Crystal record: Ag6SeO6 (R-3)

This crystal was modelled from Ag6TeO6 (R-3; itself a constructed crystal) by replacing Te by Se.

We optimised the atoms and lattice with plane-wave r2SCAN in VASP, keeping the symmetry. We then ran the hybrid HSE06 (VASP) on the result. For comparison we relaxed it with PBEsol (VASP) and the machine-learned potential SevenNet-0.

Computing times, on virtual CPUs of a shared AMD EPYC server
Method | k-points | One run
r2SCAN (VASP) | 6×6×6 | not given
r2SCAN (GPAW) | 6×6×6 | 9.5 min on 8 CPUs
PBEsol (VASP) | 6×6×6 | not given
MS2 (VASP) | 6×6×6 | not given
HSE06 (VASP) | 4×4×4 | not given
SevenNet-0 | n/a | under 1 s on 1 CPU
One run is the wall time to compute the 13-atom cell from scratch, at fixed geometry with those k-points, plus any analysis of its bands, orbitals and charges, which differs between methods.

The density of states is a broadened average over interpolated bands, and can be 20% or more from the value at the Fermi level itself.

data_Ag6SeO6
_symmetry_space_group_name_H-M 'R-3'
_symmetry_Int_Tables_number 148
_cell_length_a 9.756
_cell_length_b 9.756
_cell_length_c 6.483
_cell_angle_alpha 90
_cell_angle_beta 90
_cell_angle_gamma 120
loop_
_atom_site_label
_atom_site_fract_x
_atom_site_fract_y
_atom_site_fract_z
O1 0.0974 0.1749 0.1681
Ag1 0.1491 0.3979 0.0265
Se1 0 0 0

Property | Method and value
Band gap (eV) | r2SCAN gives 0.17, HSE06 gives 0.92, PBEsol gives 0.00
Formation energy (eV/atom) | r2SCAN gives −0.328, PBEsol gives −0.258, SevenNet-0 gives −0.253
Volume per atom (Å³) | r2SCAN gives 13.70, PBEsol gives 13.40, SevenNet-0 gives 14.69
Bulk modulus (GPa) | SevenNet-0 gives 59
Density of states within 0.4 eV of E_F (states/eV per atom) | PBEsol gives 0.22

At 0 K, SevenNet-0 finds no imaginary vibration at the zone centre.